Relaxed structures from a DFT study of an O vacancy holding one H in amorphous In-Ga oxide (In:Ga = 3:1)

They can include metastable forms and reference structures, such as a clean host or a free molecule. Learned potentials proposed many of the starting structures, and made any amorphous part.

A periodic cell (Ga18HIn54O107, charge +1), relaxed in HSE06:
180
Lattice="13.272 0 0 0 13.272 0 0 0 13.272" pbc="T T T"
O 5.87 2.343 0.108
O 8.633 7.336 0.058
O 5.202 12.851 0.167
O 8.577 4.745 0.29
O 9.253 9.832 0.263
O 3.272 2.276 0.385
O 3.674 5.135 0.399
O 11.482 2.704 0.523
O 1.154 7.006 0.559
O 3.606 10.415 0.727
In 12.153 0.527 0.832
O 5.84 7.236 0.813
Ga 12.685 10.637 1.013
In 9.514 11.741 1.015
Ga 7.388 6.125 1.098
In 6.986 0.796 1.206
O 6.42 10.3 1.216
In 12.797 4.153 1.274
O 11.38 5.727 1.286
In 12.57 7.536 1.345
In 4.731 3.591 1.433
In 9.663 2.815 1.518
Ga 9.11 8.573 1.617
O 1.562 3.942 1.755
In 2.003 1.762 1.945
In 4.941 8.949 1.866
In 4.192 12.134 1.906
O 6.425 4.692 1.956
O 11.299 11.263 2.046
In 2.324 6.01 2.075
O 10.786 8.088 2.32
O 13.269 9.411 2.283
O 0.18 0.781 2.427
O 10.616 1.075 2.473
O 7.981 2.031 2.632
O 8.422 6.865 2.565
O 5.706 0.162 2.739
Ga 10.2 6.095 2.709
O 3.222 7.93 2.687
O 8.351 12.325 2.662
O 2.714 13.245 2.838
O 9.465 4.374 2.93
O 3.811 2.613 3.081
O 12.298 3.719 3.202
O 0.527 6.659 3.166
O 8.359 9.378 3.161
In 6.954 10.944 3.307
O 4.855 10.789 3.411
In 7.565 3.944 3.564
O 3.738 5.391 3.619
O 5.933 8.103 3.65
In 11.61 10.074 3.739
In 12.108 1.804 3.846
In 1.487 8.669 3.794
In 9.071 0.47 3.974
O 1.996 10.726 3.959
In 1.021 12.67 4.015
Ga 7.709 7.899 4.177
In 5.325 1.41 4.294
Ga 3.207 3.816 4.361
In 12.931 5.15 4.503
O 10.883 6.176 4.474
In 4.363 7.173 4.578
O 6.064 3.307 4.785
O 12.484 11.815 4.769
O 0.531 1.226 4.939
O 1.541 4.231 5.07
In 3.633 11.389 5.082
O 7.446 1.01 5.223
O 10.683 1.073 5.185
O 7.897 6.151 5.166
O 13.124 9.125 5.152
O 10.429 9.29 5.204
O 2.567 7.703 5.52
O 9.638 11.992 5.541
Ga 9.582 5.401 5.594
O 7.049 11.056 5.563
O 9.034 3.671 5.681
O 4.644 13.184 5.699
O 3.519 2.587 5.765
O 7.935 8.689 5.923
O 12.165 3.533 6.008
In 11.591 7.774 6.012
Ga 9.041 10.28 6.049
Ga 11.283 12.652 6.123
Ga 0.265 10.615 6.222
O 1.636 11.95 6.193
O 13.145 6.304 6.271
In 0.799 2.555 6.418
O 5.449 7.386 6.44
O 4.218 10.008 6.436
In 6.723 12.879 6.5
In 7.209 2.911 6.584
H 3.616 3.148 6.568
In 2.091 5.741 6.655
Ga 6.963 6.397 6.812
In 6.17 9.417 6.781
In 10.428 2.393 6.857
O 10.383 6.176 7.079
O 6.32 4.706 7.313
O 12.169 11.334 7.281
In 2.921 8.785 7.438
O 11.557 0.679 7.52
In 3.934 1.141 7.525
O 5.983 1.471 7.58
In 12.246 4.97 7.719
O 0.952 4.133 7.847
Ga 4.519 4.843 7.84
O 1.13 9.852 7.818
O 1.79 1.287 7.87
O 9.344 10.385 7.944
O 8.616 2.226 8.036
O 11.46 8.57 7.984
O 1.813 7.109 8.233
In 1.572 12.409 8.204
O 3.795 3.168 8.293
O 7.783 6.925 8.367
O 11.004 3.553 8.501
Ga 11.166 10.388 8.537
O 7.091 12.507 8.478
O 3.614 12.571 8.52
O 6.007 10.069 8.758
In 0.121 8.174 8.911
In 9.864 7.089 8.955
O 12.148 6.37 9.319
O 3.765 8.53 9.35
In 7.19 1.334 9.412
In 1.956 3.091 9.358
O 4.829 5.759 9.416
In 11.752 0.426 9.524
In 5.294 11.959 9.523
In 8.666 11.578 9.574
O 10.803 11.799 9.762
In 9.626 3.559 9.956
In 2.99 6.648 9.998
O 0.433 12.528 9.997
In 6.827 6.023 10.085
Ga 5.307 9.068 10.146
O 0.098 1.972 10.158
O 12.372 9.63 10.157
O 7.642 3.174 10.441
O 8.968 5.712 10.448
O 8.497 0.149 10.523
O 5.554 0.525 10.527
O 1.959 4.862 10.624
O 9.854 8.502 10.605
O 0.998 7.477 10.788
O 10.645 1.641 10.87
O 6.489 7.951 10.981
O 2.814 2.235 11.097
In 13.061 5.762 11.116
O 7.651 10.633 11.14
O 11.126 4.428 11.311
O 4.883 10.665 11.251
In 1.353 0.698 11.376
In 0.05 11.002 11.412
Ga 11.451 8.667 11.496
O 1.911 10.129 11.69
In 12.225 2.728 11.797
O 3.705 7.388 11.913
In 8.211 8.798 11.879
O 2.933 12.812 11.944
Ga 9.343 0.642 12.041
O 6.153 5.264 11.999
In 4.415 1.108 12.165
O 11.712 7.025 12.258
Ga 3.353 11.082 12.304
In 7.296 3.524 12.433
In 9.984 5.816 12.439
In 2.296 3.835 12.536
In 1.914 8.268 12.472
O 0.265 4.345 12.57
In 6.502 11.374 12.705
Ga 4.896 6.344 12.798
O 12.428 9.48 12.855
O 0.393 1.534 12.967
O 10.639 12.963 12.979
O 8.654 2.011 13.1
O 7.989 12.75 13.216
O 0.05 12.008 13.268

A periodic cell (Ga18HIn54O107, charge +1), relaxed in r2SCAN:
180
Lattice="13.272 0 0 0 13.272 0 0 0 13.272" pbc="T T T"
O 8.635 7.314 0.046
O 5.866 2.332 0.127
O 9.286 9.814 0.227
O 5.199 12.85 0.187
O 8.585 4.717 0.311
O 3.268 2.255 0.395
O 3.684 5.142 0.394
O 11.442 2.718 0.509
O 1.158 6.965 0.538
O 3.571 10.384 0.703
In 12.137 0.548 0.845
O 5.854 7.236 0.802
Ga 12.719 10.665 1.008
In 9.527 11.732 0.987
Ga 7.392 6.119 1.097
In 6.988 0.769 1.222
In 12.782 4.161 1.248
O 6.435 10.279 1.188
O 11.336 5.734 1.257
In 12.557 7.543 1.276
In 4.739 3.604 1.446
In 9.627 2.854 1.526
Ga 9.113 8.581 1.602
O 1.56 3.941 1.697
In 4.936 8.936 1.848
In 4.16 12.113 1.897
In 2.019 1.787 2
O 6.433 4.713 1.98
O 11.319 11.293 2.032
In 2.338 5.969 2.093
O 0.011 9.399 2.242
O 10.802 8.126 2.324
O 0.182 0.797 2.441
O 10.601 1.097 2.468
O 8.437 6.892 2.547
O 8.348 12.346 2.625
O 7.943 2.055 2.655
Ga 10.197 6.094 2.705
O 3.23 7.897 2.679
O 5.729 0.075 2.779
O 2.739 13.253 2.902
O 9.444 4.393 2.981
O 3.826 2.621 3.085
O 0.521 6.649 3.145
O 12.281 3.726 3.171
O 8.38 9.407 3.153
In 6.935 10.963 3.275
O 4.83 10.729 3.377
In 7.52 3.963 3.629
O 3.801 5.356 3.637
O 5.955 8.105 3.643
In 11.57 10.017 3.691
In 1.469 8.64 3.763
In 12.091 1.825 3.876
O 1.969 10.703 3.899
In 9.043 0.496 3.96
In 0.986 12.648 4.001
Ga 7.73 7.902 4.147
In 5.242 1.373 4.29
Ga 3.392 3.787 4.514
In 12.949 5.137 4.484
O 10.901 6.177 4.457
In 4.382 7.165 4.569
O 5.942 3.317 4.82
O 12.447 11.766 4.763
O 0.449 1.145 4.999
O 1.609 4.282 5.012
In 3.601 11.346 5.046
O 7.911 6.102 5.103
O 13.101 9.093 5.13
O 7.411 1.038 5.224
O 10.656 1.056 5.183
O 10.392 9.276 5.198
Ga 9.603 5.342 5.545
O 2.564 7.704 5.503
O 7.072 10.993 5.549
O 9.586 11.996 5.553
O 9.002 3.625 5.655
O 4.681 13.087 5.68
O 3.359 2.441 5.794
O 7.93 8.599 5.935
O 12.203 3.508 5.958
In 11.567 7.751 5.994
Ga 9.013 10.262 6.039
Ga 11.249 12.631 6.117
Ga 0.226 10.603 6.185
O 1.628 11.927 6.159
In 0.995 2.562 6.316
O 13.15 6.303 6.261
O 4.221 9.969 6.399
O 5.449 7.327 6.465
In 6.764 12.844 6.476
In 7.16 2.911 6.604
In 2.061 5.782 6.59
In 10.43 2.375 6.849
Ga 7.069 6.457 6.778
In 6.165 9.381 6.788
O 10.374 6.118 7.052
H 3.471 3.225 7.284
O 6.391 4.766 7.332
O 12.157 11.321 7.285
In 3.904 1.043 7.379
In 2.908 8.798 7.437
O 11.478 0.634 7.53
O 5.931 1.465 7.593
In 12.268 4.925 7.686
Ga 4.572 5.079 7.696
O 1.005 4.13 7.799
O 1.109 9.865 7.808
O 1.818 1.277 7.921
O 9.328 10.359 7.933
O 11.435 8.549 7.967
O 8.6 2.25 8.057
O 3.78 3.317 8.223
O 1.814 7.1 8.215
In 1.538 12.361 8.196
O 7.807 6.985 8.371
O 11.041 3.506 8.5
Ga 11.151 10.367 8.539
O 3.599 12.496 8.46
O 7.079 12.496 8.465
O 6.012 10.039 8.761
In 9.888 7.078 8.941
In 0.112 8.164 8.898
O 12.147 6.352 9.286
In 7.157 1.324 9.414
In 1.886 3.064 9.37
O 4.823 5.806 9.374
O 3.731 8.552 9.358
In 11.72 0.415 9.53
In 5.273 11.935 9.505
In 8.653 11.558 9.565
O 10.792 11.767 9.788
In 9.596 3.545 9.915
In 2.973 6.647 10.003
O 0.404 12.534 9.993
In 6.831 5.986 10.052
O 12.353 9.614 10.137
O 0.075 1.969 10.153
Ga 5.292 9.039 10.151
O 7.589 3.188 10.423
O 8.962 5.692 10.433
O 8.486 0.141 10.507
O 5.546 0.488 10.545
O 1.945 4.851 10.617
O 9.839 8.499 10.595
O 1 7.482 10.781
O 10.603 1.652 10.861
O 6.462 7.911 10.988
O 2.813 2.233 11.083
In 13.058 5.764 11.097
O 7.629 10.611 11.119
O 4.868 10.645 11.247
O 11.121 4.443 11.274
In 1.336 0.686 11.392
In 0.011 11.009 11.399
Ga 11.421 8.685 11.501
O 1.886 10.128 11.643
In 12.194 2.731 11.787
O 3.714 7.409 11.906
In 8.185 8.775 11.868
O 2.933 12.804 11.936
Ga 9.326 0.63 12.036
O 6.146 5.25 11.988
In 4.408 1.108 12.177
O 11.72 7.045 12.266
Ga 3.328 11.065 12.279
In 7.288 3.511 12.433
In 9.989 5.801 12.439
In 1.914 8.281 12.486
In 2.277 3.825 12.56
O 0.24 4.348 12.552
In 6.482 11.373 12.678
Ga 4.904 6.351 12.782
O 12.417 9.506 12.847
O 10.657 12.958 12.942
O 0.38 1.564 12.97
O 8.633 1.989 13.111
O 7.992 12.732 13.187
O 0.084 12.039 13.264

A periodic cell (Ga18HIn54O107, charge +1), relaxed in HSE06:
180
Lattice="13.272 0 0 0 13.272 0 0 0 13.272" pbc="T T T"
O 8.634 7.337 0.04
O 5.861 2.339 0.096
O 5.192 12.849 0.182
O 8.566 4.749 0.266
O 9.258 9.836 0.255
O 3.249 2.246 0.37
O 3.68 5.129 0.395
O 11.466 2.7 0.511
O 1.159 6.98 0.568
O 3.605 10.43 0.743
In 12.151 0.517 0.825
O 5.841 7.228 0.802
Ga 12.672 10.619 1.008
In 9.502 11.746 1.017
Ga 7.391 6.122 1.087
In 6.957 0.792 1.226
In 12.783 4.146 1.244
O 6.43 10.277 1.204
O 11.388 5.728 1.283
In 12.579 7.526 1.349
In 4.738 3.589 1.415
In 9.654 2.801 1.501
Ga 9.122 8.569 1.6
O 1.552 3.95 1.672
O 6.432 4.689 1.943
In 4.935 8.944 1.856
In 4.187 12.15 1.925
In 2.028 1.792 1.998
O 11.287 11.247 2.042
In 2.339 5.975 2.1
O 10.794 8.091 2.317
O 0 9.401 2.28
O 0.199 0.786 2.414
O 10.615 1.052 2.457
O 8.432 6.865 2.541
O 7.993 2.021 2.622
Ga 10.201 6.082 2.694
O 3.228 7.913 2.69
O 8.318 12.326 2.66
O 5.657 0.22 2.762
O 9.462 4.364 2.917
O 2.729 13.26 2.903
O 3.785 2.679 3.04
O 12.337 3.692 3.184
O 0.543 6.642 3.176
O 8.379 9.368 3.157
In 6.958 10.909 3.302
O 4.863 10.777 3.398
In 7.557 3.922 3.555
O 5.942 8.106 3.648
O 3.739 5.384 3.682
In 11.591 10.05 3.732
In 12.095 1.783 3.831
In 1.479 8.65 3.79
In 9.045 0.475 3.97
O 1.988 10.708 3.961
In 1.013 12.654 4.019
Ga 7.722 7.884 4.155
In 5.165 1.427 4.334
Ga 3.334 3.788 4.498
In 12.945 5.124 4.489
O 10.904 6.154 4.452
In 4.374 7.175 4.583
O 6.042 3.316 4.769
O 12.475 11.787 4.763
O 0.468 1.17 4.971
O 1.586 4.212 5.081
O 7.936 6.137 5.121
O 13.106 9.105 5.142
In 3.631 11.337 5.073
O 7.444 1.024 5.24
O 10.668 1.06 5.172
O 10.406 9.27 5.202
O 2.562 7.701 5.518
O 9.625 11.977 5.533
Ga 9.607 5.359 5.559
O 7.08 11.009 5.568
O 3.576 2.392 5.686
O 9.031 3.644 5.662
O 4.691 13.064 5.707
O 7.918 8.631 5.931
O 12.175 3.527 5.986
In 11.577 7.756 6.001
Ga 9.02 10.263 6.044
Ga 11.27 12.635 6.109
Ga 0.245 10.594 6.223
O 1.622 11.928 6.208
O 13.143 6.293 6.256
In 0.839 2.562 6.364
O 4.218 9.949 6.416
O 5.458 7.339 6.457
In 6.755 12.858 6.478
In 7.18 2.908 6.57
In 2.056 5.771 6.608
In 10.415 2.372 6.843
Ga 7.06 6.45 6.774
In 6.169 9.393 6.798
O 10.38 6.151 7.055
H 3.424 3.268 7.28
O 6.381 4.758 7.289
O 12.148 11.313 7.276
In 3.926 1.086 7.366
In 2.903 8.78 7.449
O 11.524 0.653 7.514
O 5.945 1.488 7.593
In 12.242 4.946 7.697
Ga 4.578 5.083 7.673
O 0.964 4.134 7.826
O 1.096 9.8 7.801
O 1.82 1.328 7.864
O 9.319 10.37 7.938
O 8.598 2.234 8.033
O 11.434 8.55 7.981
O 3.751 3.314 8.2
O 1.815 7.083 8.231
In 1.552 12.452 8.197
O 7.802 6.98 8.363
O 11.004 3.529 8.481
Ga 11.143 10.37 8.531
O 7.071 12.505 8.465
O 3.595 12.578 8.491
O 5.981 10.071 8.759
In 9.872 7.092 8.939
In 0.11 8.154 8.905
O 12.147 6.35 9.295
In 7.166 1.327 9.403
In 1.874 3.082 9.375
O 4.834 5.807 9.35
O 3.737 8.539 9.362
In 11.717 0.4 9.515
In 5.264 11.967 9.51
In 8.641 11.569 9.566
O 10.78 11.775 9.759
In 9.599 3.539 9.917
In 2.986 6.633 9.996
O 0.419 12.52 9.986
O 0.08 1.961 10.131
In 6.822 6.036 10.056
Ga 5.285 9.071 10.154
O 12.365 9.616 10.155
O 7.62 3.164 10.426
O 8.953 5.703 10.413
O 8.477 0.14 10.513
O 5.546 0.51 10.54
O 1.966 4.849 10.626
O 9.845 8.497 10.603
O 10.622 1.622 10.848
O 0.987 7.459 10.78
O 6.476 7.953 10.975
O 2.803 2.231 11.066
In 13.04 5.75 11.1
O 7.637 10.633 11.14
O 11.095 4.411 11.28
O 4.868 10.668 11.252
In 1.343 0.689 11.365
In 0.05 10.984 11.405
Ga 11.439 8.659 11.497
O 1.905 10.11 11.705
In 12.19 2.712 11.774
O 3.698 7.378 11.906
In 8.2 8.802 11.873
O 2.921 12.801 11.932
Ga 9.319 0.632 12.037
O 6.131 5.255 11.957
In 4.399 1.097 12.167
O 11.694 7.005 12.234
Ga 3.342 11.074 12.315
In 7.284 3.522 12.415
In 9.959 5.81 12.396
O 0.236 4.322 12.53
In 1.898 8.241 12.47
In 2.274 3.825 12.554
In 6.489 11.378 12.704
Ga 4.896 6.336 12.787
O 0.342 1.516 12.918
O 12.432 9.448 12.859
O 10.624 12.961 12.974
O 8.645 2.017 13.081
O 7.971 12.757 13.222
O 0.034 11.989 13.26
